Relaxed surfaces of Tl3In2O10H5 (Pm)

Miller indices refer to the conventional cell with roughly a = 7.1 Å, b = 3.4 Å, c = 23.3 Å, beta = 130.6°. A slab's termination, or an adsorbate's site, needn't be the most stable one. Unless it was free, the lattice is the bulk crystal's, which may come from another functional.

A (100) slab (20 H, 8 In, 40 O and 12 Tl atoms), relaxed in r2SCAN+rVV10 with the first 40 atoms held:
80
Lattice="3.3696 0 0 0 23.3279 0 0 0 24.208" pbc="T T F"
O 1.685 12.833 9.93
O 1.685 8.102 9.991
O 1.685 17.43 10.029
O 1.685 3.378 10.075
O 1.685 22.004 10.125
Tl 0 9.322 10.688
In 0 13.963 10.686
Tl 0 4.605 10.753
H 1.685 6.805 10.836
H 1.685 11.547 10.759
In 0 18.553 10.788
Tl 0 23.216 10.828
H 1.685 2.087 10.923
H 1.685 16.106 10.866
H 1.685 20.677 10.982
O 1.685 10.718 11.374
O 1.685 1.276 11.546
O 1.685 5.994 11.459
O 1.685 15.278 11.462
O 1.685 19.868 11.59
O 0 13.08 12.618
O 0 8.383 12.721
O 0 17.64 12.701
O 0 3.666 12.789
O 0 22.238 12.835
Tl 1.685 11.871 13.377
In 1.685 16.518 13.407
Tl 1.685 2.448 13.526
Tl 1.685 7.159 13.455
H 0 14.395 13.485
In 1.685 21.114 13.519
H 0 4.958 13.626
H 0 9.672 13.553
H 0 18.976 13.583
H 0 0.228 13.689
O 0 15.212 14.088
O 0 5.777 14.236
O 0 10.491 14.164
O 0 19.778 14.21
O 0 1.033 14.317
O 0 3.3 7.198
O 0 8.057 7.164
O 0 21.925 7.23
O 0 12.682 7.268
O 0 17.254 7.319
H 0 8.93 7.645
H 0 4.183 7.659
H 0 13.583 7.669
H 0 18.161 7.701
H 0 22.805 7.695
Tl 1.685 6.93 8.104
Tl 1.685 2.203 8.172
In 1.685 11.657 8.183
Tl 1.685 20.854 8.236
In 1.685 16.272 8.282
O 0 0.892 8.744
O 0 5.604 8.667
O 0 10.386 8.656
O 0 15.038 8.818
O 0 19.579 8.871
O 1.685 17.345 15.422
O 1.685 12.686 15.532
O 1.685 21.917 15.547
O 1.685 7.967 15.622
O 1.685 3.234 15.689
Tl 0 14.007 16.042
In 0 18.571 15.984
Tl 0 9.303 16.114
In 0 23.163 16.085
Tl 0 4.58 16.178
H 1.685 15.997 16.436
H 1.685 11.305 16.541
H 1.685 6.582 16.616
H 1.685 20.483 16.554
H 1.685 1.754 16.697
O 1.685 19.559 16.917
O 1.685 0.82 17.021
O 1.685 10.441 17.038
O 1.685 15.148 16.964
O 1.685 5.711 17.104

A (10-5) slab (30 H, 12 In, 60 O and 18 Tl atoms), relaxed in r2SCAN+rVV10 with the first 70 atoms held:
120
Lattice="3.3696 0 0 0 27.0921 0 0 0 30.3726" pbc="T T F"
Tl 0 0.09 11.514
In 0 21.803 11.516
Tl 0 5.583 11.565
Tl 0 11.067 11.616
In 0 16.487 11.592
H 0 2.712 11.929
H 0 24.321 11.866
H 0 8.203 11.977
H 0 13.69 12.035
H 0 19.009 11.951
O 0 23.697 12.673
O 0 2.105 12.751
O 0 7.596 12.799
O 0 18.386 12.755
O 1.685 21.007 12.835
O 0 13.089 12.855
O 1.685 15.716 12.91
O 1.685 26.469 12.905
O 1.685 4.883 12.957
O 1.685 10.386 13.015
H 1.685 21.617 13.642
H 1.685 0.003 13.714
H 1.685 16.315 13.736
H 1.685 5.508 13.766
H 1.685 11.004 13.842
Tl 1.685 2.891 14.13
In 1.685 19.082 14.089
Tl 1.685 24.493 14.085
Tl 1.685 8.387 14.176
In 1.685 13.775 14.158
O 1.685 0.856 15.002
O 1.685 22.479 14.965
O 1.685 6.359 15.06
O 1.685 11.838 15.125
O 1.685 17.157 15.057
O 0 19.77 15.21
O 0 14.486 15.276
O 0 25.235 15.3
O 0 3.63 15.351
O 0 9.151 15.382
Tl 0 0.182 16.231
In 0 16.402 16.182
Tl 0 21.781 16.18
Tl 0 5.667 16.282
In 0 11.087 16.257
H 0 18.921 16.531
H 0 2.803 16.643
H 0 13.609 16.616
H 0 24.404 16.595
H 0 8.29 16.701
O 0 18.296 17.339
O 0 12.985 17.421
O 0 23.796 17.417
O 0 2.195 17.465
O 0 7.689 17.52
O 1.685 15.606 17.501
O 1.685 10.316 17.576
O 1.685 21.068 17.571
O 1.685 26.574 17.623
O 1.685 4.985 17.68
H 1.685 16.217 18.307
H 1.685 0.108 18.431
H 1.685 10.915 18.401
H 1.685 21.695 18.379
H 1.685 5.603 18.507
Tl 1.685 2.987 18.841
In 1.685 8.375 18.823
In 1.685 13.681 18.754
Tl 1.685 19.093 18.75
Tl 1.685 24.582 18.795
H 0 19.178 7.334
H 0 24.568 7.279
H 0 3.523 7.432
H 0 8.964 7.459
H 0 14.434 7.504
O 0 2.702 7.941
O 0 8.156 7.989
O 0 13.626 8.033
O 0 24.134 8.136
O 0 18.793 8.213
Tl 1.685 2.773 9.474
Tl 1.685 8.256 9.52
In 1.685 24.355 9.531
Tl 1.685 13.745 9.569
In 1.685 19.047 9.608
O 1.685 0.75 10.257
O 1.685 6.228 10.298
O 1.685 11.72 10.354
O 1.685 22.479 10.396
O 1.685 17.17 10.475
O 0 19.857 10.642
O 0 25.148 10.586
O 0 3.543 10.659
O 0 9.027 10.699
O 0 14.538 10.728
O 1.685 17.061 19.622
O 1.685 0.937 19.735
O 1.685 11.766 19.679
O 1.685 22.526 19.658
O 1.685 6.445 19.751
O 0 9.064 19.934
O 0 14.32 19.88
O 0 19.736 20.019
O 0 3.706 20.082
O 0 25.205 20.078
In 0 10.985 20.738
In 0 5.66 20.797
Tl 0 16.275 20.8
Tl 0 21.739 20.834
Tl 0 0.112 20.882
O 1.685 10.837 22.116
O 1.685 5.565 22.2
O 1.685 16.159 22.321
O 1.685 21.642 22.366
O 1.685 27.067 22.42
H 1.685 10.168 22.805
H 1.685 4.898 22.892
H 1.685 16.949 22.876
H 1.685 22.447 22.899
H 1.685 0.747 22.997

A (001) slab (10 H, 4 In, 20 O and 6 Tl atoms), relaxed in r2SCAN+rVV10 with the first 20 atoms held:
40
Lattice="3.3696 0 0 0 7.1367 0 0 0 31.691" pbc="T T F"
O 1.685 5.463 11.845
In 1.685 0.603 12.155
In 0 3.999 12.323
O 1.685 2.692 12.681
O 0 0.258 13.619
H 0 6.396 13.82
H 1.685 2.466 14.231
O 0 4.857 14.261
O 1.685 2.379 15.247
In 1.685 4.663 15.572
In 0 0.934 15.74
O 1.685 6.762 16.107
O 0 4.33 17.006
H 0 3.34 17.234
H 1.685 6.554 17.623
O 0 1.827 17.668
O 1.685 6.481 18.653
Tl 1.685 1.616 19.081
Tl 0 5.051 19.265
O 1.685 3.728 19.738
H 1.685 1.297 7.02
O 0 3.84 7.276
O 1.685 1.178 7.981
Tl 1.685 3.66 8.49
Tl 0 7.025 8.863
O 1.685 5.788 9.279
O 0 3.373 10.206
H 0 2.388 10.399
H 1.685 5.517 10.839
O 0 0.82 10.858
O 0 1.233 20.595
H 0 0.216 20.849
H 1.685 3.574 21.295
O 0 5.99 21.352
O 1.685 3.48 22.319
Tl 0 1.976 22.723
Tl 1.685 5.812 22.813
O 1.685 0.854 23.436
O 0 5.457 24.261
H 0 4.591 24.685

A (11-5) slab (40 H, 16 In, 80 O and 24 Tl atoms), relaxed in r2SCAN+rVV10 with the first 80 atoms held:
160
Lattice="7.8922 0 0 2.7542 19.7562 0 0 0 23.9721" pbc="T T F"
O 7.797 8.558 9.932
O 0.364 0.492 10.003
O 7.08 3.432 10.009
O 4.101 4.536 9.973
O 2.874 7.467 9.956
O 6.53 11.284 9.995
O 3.57 12.374 9.976
O 7.279 16.203 10.037
O 6.11 19.159 10.039
O 2.351 15.115 10.057
H 4.15 3.63 10.446
H 7.856 7.665 10.404
Tl 2.072 5.462 10.524
In 5.754 9.384 10.525
H 3.648 11.479 10.459
H 7.345 15.294 10.521
H 3.168 19.343 10.476
Tl 6.235 1.428 10.554
In 9.435 13.218 10.57
Tl 5.267 17.157 10.584
Tl 2.42 1.294 10.69
Tl 6.15 5.322 10.663
H 4.236 7.353 10.73
In 1.963 9.266 10.665
In 5.635 13.097 10.706
Tl 9.333 17.016 10.716
H 0.522 3.32 10.767
H 7.922 11.18 10.78
H 3.719 15.012 10.829
H 7.44 19.045 10.795
O 4.328 2.294 11.2
O 1.424 3.307 11.248
O 8.049 6.303 11.179
O 5.141 7.361 11.203
O 3.853 10.132 11.232
O 3.351 18.005 11.234
O 8.824 11.188 11.251
O 7.532 13.974 11.272
O 4.615 14.995 11.309
O 8.341 19.032 11.277
O 6.817 1.842 12.735
O 5.641 4.782 12.74
O 2.663 5.886 12.704
O 1.436 8.817 12.688
O 6.359 9.908 12.663
O 5.091 12.634 12.727
O 2.131 13.724 12.707
O 1.917 0.752 12.771
O 8.804 16.465 12.789
O 5.84 17.553 12.768
H 6.417 9.015 13.136
H 6.867 0.937 13.208
H 2.711 4.98 13.178
H 2.209 12.829 13.19
Tl 4.796 2.778 13.286
Tl 8.525 6.812 13.256
In 4.315 10.734 13.257
In 7.997 14.568 13.301
H 5.906 16.644 13.252
Tl 3.828 18.507 13.316
Tl 0.982 2.644 13.421
Tl 4.711 6.672 13.395
In 8.417 10.616 13.397
In 4.196 14.447 13.438
Tl 7.894 18.366 13.448
H 3.247 0.639 13.527
H 6.976 4.67 13.499
H 2.798 8.703 13.461
H 6.483 12.53 13.511
H 2.281 16.362 13.561
O 2.889 3.644 13.932
O 6.61 7.653 13.91
O 3.703 8.711 13.934
O 4.149 0.626 14.008
O 7.877 4.657 13.98
O 2.414 11.482 13.964
O 7.385 12.538 13.982
O 6.094 15.324 14.004
O 3.176 16.345 14.04
O 9.805 19.355 13.966
O 5.325 3.276 7.07
O 4.173 6.297 7.148
O 4.334 19.013 7.122
O 0.576 2.234 7.216
O 8.525 14.945 7.156
O 7.514 17.883 7.178
O 1.339 7.386 7.275
O 7.834 9.946 7.282
O 5.048 11.189 7.321
O 3.7 13.748 7.268
H 5.379 2.379 7.492
H 5.096 6.231 7.485
H 1.427 6.431 7.503
H 4.327 18.115 7.539
H 8.776 9.947 7.592
H 5.1 10.244 7.602
H 8.566 14.068 7.624
Tl 7.707 0.225 7.771
Tl 3.566 4.126 7.769
Tl 6.745 15.918 7.814
H 1.975 1.924 7.901
Tl 7.538 3.965 7.88
In 7.29 7.942 7.944
Tl 2.815 15.516 7.927
H 8.942 17.632 7.911
Tl 6.537 19.556 7.902
In 3.34 8.029 8.003
In 7.02 11.755 8.038
In 3.066 11.88 7.954
H 5.133 13.693 8.045
O 1.733 4.886 8.348
O 6.692 5.903 8.328
O 5.79 0.882 8.367
O 2.883 1.789 8.359
O 4.807 16.598 8.405
O 9.834 17.53 8.388
O 5.361 8.702 8.465
O 2.465 9.906 8.469
O 8.935 12.599 8.496
O 6.025 13.671 8.537
O 4.165 6.221 15.544
O 7.855 10.182 15.464
O 4.923 11.217 15.495
O 3.581 13.925 15.523
O 8.561 15.05 15.463
O 0.408 2.255 15.59
O 5.305 3.282 15.64
O 1.196 7.339 15.642
O 7.245 17.828 15.63
O 4.317 19.055 15.62
In 2.843 12 15.924
Tl 7.004 8.124 16.038
H 5.032 10.302 15.987
In 6.961 12.006 16.007
In 2.644 15.791 16.023
In 6.604 15.827 15.956
Tl 7.5 0.055 16.115
H 5.414 2.361 16.07
Tl 3.266 4.109 16.078
H 1.323 6.403 16.104
Tl 3.357 8.136 16.143
Tl 3.69 0.057 16.175
Tl 7.545 4.142 16.186
H 8.787 13.646 16.298
H 5.641 5.927 16.384
H 1.468 9.988 16.365
H 5.148 13.793 16.399
H 4.59 17.387 16.425
H 1.898 1.936 16.458
H 8.828 17.587 16.517
O 4.665 16.426 16.64
O 5.681 0.869 16.717
O 2.393 10.054 16.725
O 8.879 12.716 16.673
O 6.093 13.793 16.689
O 2.813 1.952 16.839
O 1.566 5.084 16.784
O 6.549 5.953 16.789
O 5.25 9.03 16.764
O 9.756 17.525 16.836
